Relaxed point defects in Ca5SbSi2 (I4/mcm)

Each is one defect in a periodic cell, named by the atoms that it adds and removes. Nearby atoms may have rearranged, and its site needn't be the most stable one. Unless it was free, the lattice is the bulk crystal's, which may come from another functional.

One Ca vacancy (Ca39Sb8Si16, net moment 5.7 μB), relaxed in r2SCAN:
63
Lattice="-7.7713 -7.7713 0 0 -15.5426 0 -15.5426 -15.5426 14.7429" pbc="T T T"
Si -6.828 -20.189 0
Si -4.77 -16.433 0
Si -3.125 -14.599 0
Si -6.881 -12.541 0
Ca -3.886 -11.657 0
Si -0.89 -10.773 0
Si -4.646 -8.715 0
Ca 0 -7.771 0
Si -3.001 -6.881 0
Ca -3.886 -3.886 0
Si -0.944 -3.125 0
Ca -9.043 -20.92 1.897
Ca -2.394 -16.814 1.897
Ca -6.5 -10.165 1.897
Ca -5.377 -6.5 1.897
Ca -6.411 -18.077 2.04
Ca -5.237 -14.182 2.04
Ca -9.131 -13.008 2.04
Ca -2.534 -9.131 2.04
Sb -7.771 -15.543 3.71
Sb -3.886 -11.657 3.681
Sb -3.886 -3.886 3.681
Sb -7.771 -7.771 3.816
Ca -12.991 -24.661 5.327
Ca -10.31 -21.956 5.325
Ca -6.413 -20.775 5.325
Ca -9.118 -18.094 5.327
Ca -13.004 -16.901 5.325
Ca -10.323 -14.196 5.327
Ca -6.425 -12.991 5.327
Ca -9.13 -10.31 5.325
Si -14.657 -26.316 7.371
Si -10.782 -24.195 7.371
Si -12.541 -22.428 7.371
Si -8.652 -20.303 7.371
Ca -11.657 -19.428 7.371
Si -14.662 -18.553 7.371
Si -10.773 -16.428 7.371
Ca -7.771 -15.543 7.371
Si -12.532 -14.662 7.371
Si -8.657 -12.541 7.371
Ca -11.657 -11.657 7.371
Ca -7.771 -7.771 7.371
Ca -14.184 -28.546 9.418
Ca -16.889 -25.866 9.416
Ca -12.991 -24.661 9.416
Ca -10.31 -21.956 9.418
Ca -14.196 -20.762 9.416
Ca -16.901 -18.082 9.418
Ca -13.004 -16.901 9.418
Ca -10.323 -14.196 9.416
Sb -15.543 -15.543 10.927
Sb -15.543 -23.314 11.033
Sb -19.428 -27.2 11.062
Sb -19.428 -19.428 11.062
Ca -20.78 -29.725 12.703
Ca -14.182 -25.848 12.703
Ca -18.077 -24.674 12.703
Ca -16.903 -20.78 12.703
Ca -17.937 -32.357 12.846
Ca -16.814 -28.691 12.846
Ca -20.92 -22.042 12.846
Ca -14.271 -17.937 12.846
